Relaxed structures from a DFT study of these cases:
- a bilayer of α-In2Se3 (fourfold side up) on α-In2Se3 (fourfold side down) in AbBcA BaCcB stacking; under a vertical pressure of 4 GPa, sites lettered from the bottom, anions in capitals
- a bilayer of α-In2Se3 (fourfold side up) on α-In2Se3 (fourfold side down) midway between AbBcA BaCcB and AbBcA CbAaC stacking; under a vertical pressure of 4 GPa, sites lettered from the bottom, anions in capitals
- a bilayer of α-In2Se3 (fourfold side up) on α-In2Se3 (fourfold side down) in AbBcA AcBbA stacking; under a vertical pressure of 4 GPa, sites lettered from the bottom, anions in capitals
- a bilayer of α-In2Se3 (fourfold side up) on α-In2Se3 (fourfold side down) sliding from AbBcA BaCcB to AbBcA CbAaC stacking; under a vertical pressure of 4 GPa, sites lettered from the bottom, anions in capitals

They can include metastable forms, forms that only their symmetry keeps from distorting, and reference structures, such as a clean host or a free molecule. Many lattices were held, and may come from another functional.

A free-standing sheet (4 In and 6 Se atoms), relaxed in r2SCAN+rVV10 under a vertical pressure of 4 GPa:
10
Lattice="3.4881 -2.0138 0 3.4881 2.0138 0 0 0 31" pbc="T T F"
Se 0 0 7.212
In 2.325 0 8.406
Se 2.325 0 10.888
In 4.651 0 12.523
Se 0 0 13.81
Se 0 0 17.19
In 4.651 0 18.477
Se 2.325 0 20.112
In 2.325 0 22.594
Se 0 0 23.788

A free-standing sheet (4 In and 6 Se atoms), relaxed in r2SCAN+rVV10 with the layers' lateral shift held under a vertical pressure of 4 GPa:
10
Lattice="3.4881 -2.0138 0 3.4881 2.0138 0 0 0 31" pbc="T T F"
Se 0.12 0 7.678
In 2.454 0 8.872
Se 2.27 0 11.346
In 4.556 0 12.982
Se 6.878 0 14.265
Se 2.175 0 16.87
In 6.867 0 18.14
Se 4.095 0 19.973
In 2.143 0 21.814
Se 6.811 0 23.059

A free-standing sheet (4 In and 6 Se atoms), relaxed in r2SCAN+rVV10 under a vertical pressure of 4 GPa:
10
Lattice="3.4881 -2.0138 0 3.4881 2.0138 0 0 0 31" pbc="T T F"
Se 0 0 7.602
In 2.325 0 8.796
Se 2.325 0 11.277
In 4.651 0 12.912
Se 0 0 14.194
Se 2.325 0 16.802
In 0 0 18.091
Se 4.651 0 19.723
In 4.651 0 22.204
Se 2.325 0 23.399

A free-standing sheet (4 In and 6 Se atoms), relaxed in r2SCAN+rVV10 with the layers' lateral shift held under a vertical pressure of 4 GPa:
10
Lattice="3.4881 -2.0138 0 3.4881 2.0138 0 0 0 31" pbc="T T F"
Se 5.627 0 8.014
In 0.963 0 9.261
Se 2.95 0 11.093
In 5.709 0 12.921
Se 1.029 0 14.19
Se 3.857 0 16.805
In 1.572 0 18.08
Se 5.851 0 19.888
In 3.943 0 21.752
Se 1.637 0 22.995

A free-standing sheet (4 In and 6 Se atoms), relaxed in r2SCAN+rVV10 with the layers' lateral shift held under a vertical pressure of 4 GPa:
10
Lattice="3.4881 -2.0138 0 3.4881 2.0138 0 0 0 31" pbc="T T F"
Se 6.817 0 7.553
In 2.155 0 8.748
Se 2.408 0 11.218
In 4.774 0 12.854
Se 0.125 0 14.141
Se 3.613 0 16.859
In 1.286 0 18.146
Se 5.896 0 19.782
In 5.643 0 22.252
Se 3.328 0 23.447

A free-standing sheet (4 In and 6 Se atoms), relaxed in rev-vdW-DF2 under a vertical pressure of 4 GPa:
10
Lattice="3.5131 -2.0283 0 3.5131 2.0283 0 0 0 31" pbc="T T F"
Se 0 0 7.192
In 2.342 0 8.403
Se 2.342 0 10.91
In 4.684 0 12.536
Se 0 0 13.844
Se 0 0 17.156
In 4.684 0 18.464
Se 2.342 0 20.09
In 2.342 0 22.597
Se 0 0 23.808

A free-standing sheet (4 In and 6 Se atoms), relaxed in rev-vdW-DF2 with the layers' lateral shift held under a vertical pressure of 4 GPa:
10
Lattice="3.5131 -2.0283 0 3.5131 2.0283 0 0 0 31" pbc="T T F"
Se 0.131 0 7.689
In 2.482 0 8.899
Se 2.28 0 11.399
In 4.582 0 13.024
Se 6.92 0 14.331
Se 2.19 0 16.807
In 6.913 0 18.106
Se 4.138 0 19.936
In 2.153 0 21.773
Se 6.855 0 23.037

A free-standing sheet (4 In and 6 Se atoms), relaxed in rev-vdW-DF2 under a vertical pressure of 4 GPa:
10
Lattice="3.5131 -2.0283 0 3.5131 2.0283 0 0 0 31" pbc="T T F"
Se 0 0 7.605
In 2.342 0 8.816
Se 2.342 0 11.323
In 4.684 0 12.946
Se 0 0 14.253
Se 2.342 0 16.739
In 0 0 18.058
Se 4.684 0 19.677
In 4.684 0 22.186
Se 2.342 0 23.397

A free-standing sheet (4 In and 6 Se atoms), relaxed in rev-vdW-DF2 with the layers' lateral shift held under a vertical pressure of 4 GPa:
10
Lattice="3.5131 -2.0283 0 3.5131 2.0283 0 0 0 31" pbc="T T F"
Se 5.665 0 8.084
In 0.971 0 9.35
Se 3.011 0 11.176
In 5.725 0 12.981
Se 1.022 0 14.279
Se 3.885 0 16.71
In 1.573 0 18.025
Se 5.941 0 19.81
In 3.954 0 21.66
Se 1.627 0 22.924

A free-standing sheet (4 In and 6 Se atoms), relaxed in rev-vdW-DF2 with the layers' lateral shift held under a vertical pressure of 4 GPa:
10
Lattice="3.5131 -2.0283 0 3.5131 2.0283 0 0 0 31" pbc="T T F"
Se 5.694 0 8.058
In 0.997 0 9.322
Se 3.012 0 11.161
In 5.698 0 12.954
Se 0.993 0 14.264
Se 4.507 0 16.736
In 2.185 0 18.046
Se 6.525 0 19.839
In 4.51 0 21.678
Se 2.181 0 22.942

A free-standing sheet (4 In and 6 Se atoms), relaxed in optB86b-vdW under a vertical pressure of 4 GPa:
10
Lattice="3.505 -2.0236 0 3.505 2.0236 0 0 0 31" pbc="T T F"
Se 0 0 7.186
In 2.337 0 8.402
Se 2.337 0 10.907
In 4.673 0 12.534
Se 0 0 13.845
Se 0 0 17.155
In 4.673 0 18.466
Se 2.337 0 20.093
In 2.337 0 22.598
Se 0 0 23.814

A free-standing sheet (4 In and 6 Se atoms), relaxed in optB86b-vdW with the layers' lateral shift held under a vertical pressure of 4 GPa:
10
Lattice="3.505 -2.0236 0 3.505 2.0236 0 0 0 31" pbc="T T F"
Se 0.137 0 7.683
In 2.483 0 8.898
Se 2.269 0 11.394
In 4.567 0 13.021
Se 6.901 0 14.33
Se 2.185 0 16.81
In 6.895 0 18.111
Se 4.137 0 19.94
In 2.145 0 21.772
Se 6.836 0 23.04

A free-standing sheet (4 In and 6 Se atoms), relaxed in optB86b-vdW under a vertical pressure of 4 GPa:
10
Lattice="3.505 -2.0236 0 3.505 2.0236 0 0 0 31" pbc="T T F"
Se 0 0 7.598
In 2.337 0 8.814
Se 2.337 0 11.318
In 4.673 0 12.942
Se 0 0 14.251
Se 2.337 0 16.741
In 0 0 18.062
Se 4.673 0 19.683
In 4.673 0 22.188
Se 2.337 0 23.404

A free-standing sheet (4 In and 6 Se atoms), relaxed in optB86b-vdW with the layers' lateral shift held under a vertical pressure of 4 GPa:
10
Lattice="3.505 -2.0236 0 3.505 2.0236 0 0 0 31" pbc="T T F"
Se 5.647 0 8.081
In 0.965 0 9.35
Se 3.013 0 11.172
In 5.711 0 12.976
Se 1.021 0 14.276
Se 3.878 0 16.713
In 1.57 0 18.03
Se 5.936 0 19.815
In 3.94 0 21.659
Se 1.618 0 22.927

A free-standing sheet (4 In and 6 Se atoms), relaxed in optB86b-vdW with the layers' lateral shift held under a vertical pressure of 4 GPa:
10
Lattice="3.505 -2.0236 0 3.505 2.0236 0 0 0 31" pbc="T T F"
Se 5.675 0 8.055
In 0.991 0 9.323
Se 3.014 0 11.157
In 5.684 0 12.949
Se 0.993 0 14.261
Se 4.498 0 16.739
In 2.179 0 18.051
Se 6.519 0 19.843
In 4.496 0 21.677
Se 2.17 0 22.945

A free-standing sheet (4 In and 6 Se atoms), relaxed in LDA under a vertical pressure of 4 GPa:
10
Lattice="3.4482 -1.9908 0 3.4482 1.9908 0 0 0 31" pbc="T T F"
Se 0 0 7.314
In 2.299 0 8.51
Se 2.299 0 10.982
In 4.598 0 12.578
Se 0 0 13.872
Se 0 0 17.128
In 4.598 0 18.422
Se 2.299 0 20.018
In 2.299 0 22.49
Se 0 0 23.686

A free-standing sheet (4 In and 6 Se atoms), relaxed in LDA with the layers' lateral shift held under a vertical pressure of 4 GPa:
10
Lattice="3.4482 -1.9908 0 3.4482 1.9908 0 0 0 31" pbc="T T F"
Se 0.118 0 7.82
In 2.423 0 9.016
Se 2.244 0 11.481
In 4.507 0 13.076
Se 6.8 0 14.372
Se 2.158 0 16.771
In 6.788 0 18.059
Se 4.08 0 19.855
In 2.099 0 21.651
Se 6.713 0 22.899

A free-standing sheet (4 In and 6 Se atoms), relaxed in LDA under a vertical pressure of 4 GPa:
10
Lattice="3.4482 -1.9908 0 3.4482 1.9908 0 0 0 31" pbc="T T F"
Se 0 0 7.735
In 2.299 0 8.932
Se 2.299 0 11.403
In 4.598 0 12.995
Se 0 0 14.291
Se 2.299 0 16.701
In 0 0 18.009
Se 4.598 0 19.598
In 4.598 0 22.07
Se 2.299 0 23.267

A free-standing sheet (4 In and 6 Se atoms), relaxed in LDA with the layers' lateral shift held under a vertical pressure of 4 GPa:
10
Lattice="3.4482 -1.9908 0 3.4482 1.9908 0 0 0 31" pbc="T T F"
Se 5.553 0 8.22
In 0.947 0 9.469
Se 2.977 0 11.261
In 5.613 0 13.027
Se 1.001 0 14.318
Se 3.823 0 16.672
In 1.547 0 17.98
Se 5.857 0 19.73
In 3.863 0 21.537
Se 1.576 0 22.786

A free-standing sheet (4 In and 6 Se atoms), relaxed in LDA with the layers' lateral shift held under a vertical pressure of 4 GPa:
10
Lattice="3.4482 -1.9908 0 3.4482 1.9908 0 0 0 31" pbc="T T F"
Se 5.573 0 8.199
In 0.966 0 9.448
Se 2.978 0 11.246
In 5.593 0 13.003
Se 0.981 0 14.305
Se 4.429 0 16.695
In 2.145 0 17.997
Se 6.426 0 19.754
In 4.414 0 21.552
Se 2.125 0 22.801

A free-standing sheet (4 In and 6 Se atoms), relaxed in r2SCAN+rVV10 with the layers' lateral shift held under a vertical pressure of 4 GPa:
10
Lattice="3.4881 -2.0138 0 3.4881 2.0138 0 0 0 31" pbc="T T F"
Se 3.622 1.693 7.575
In 2.468 -0.342 8.772
Se 2.239 0.165 11.197
In 4.544 0.255 12.847
Se 3.404 -1.771 14.133
Se 3.404 0.261 16.867
In 1.056 0.249 18.153
Se 5.727 0.338 19.803
In 2.468 -1.169 22.228
Se 3.622 0.824 23.425
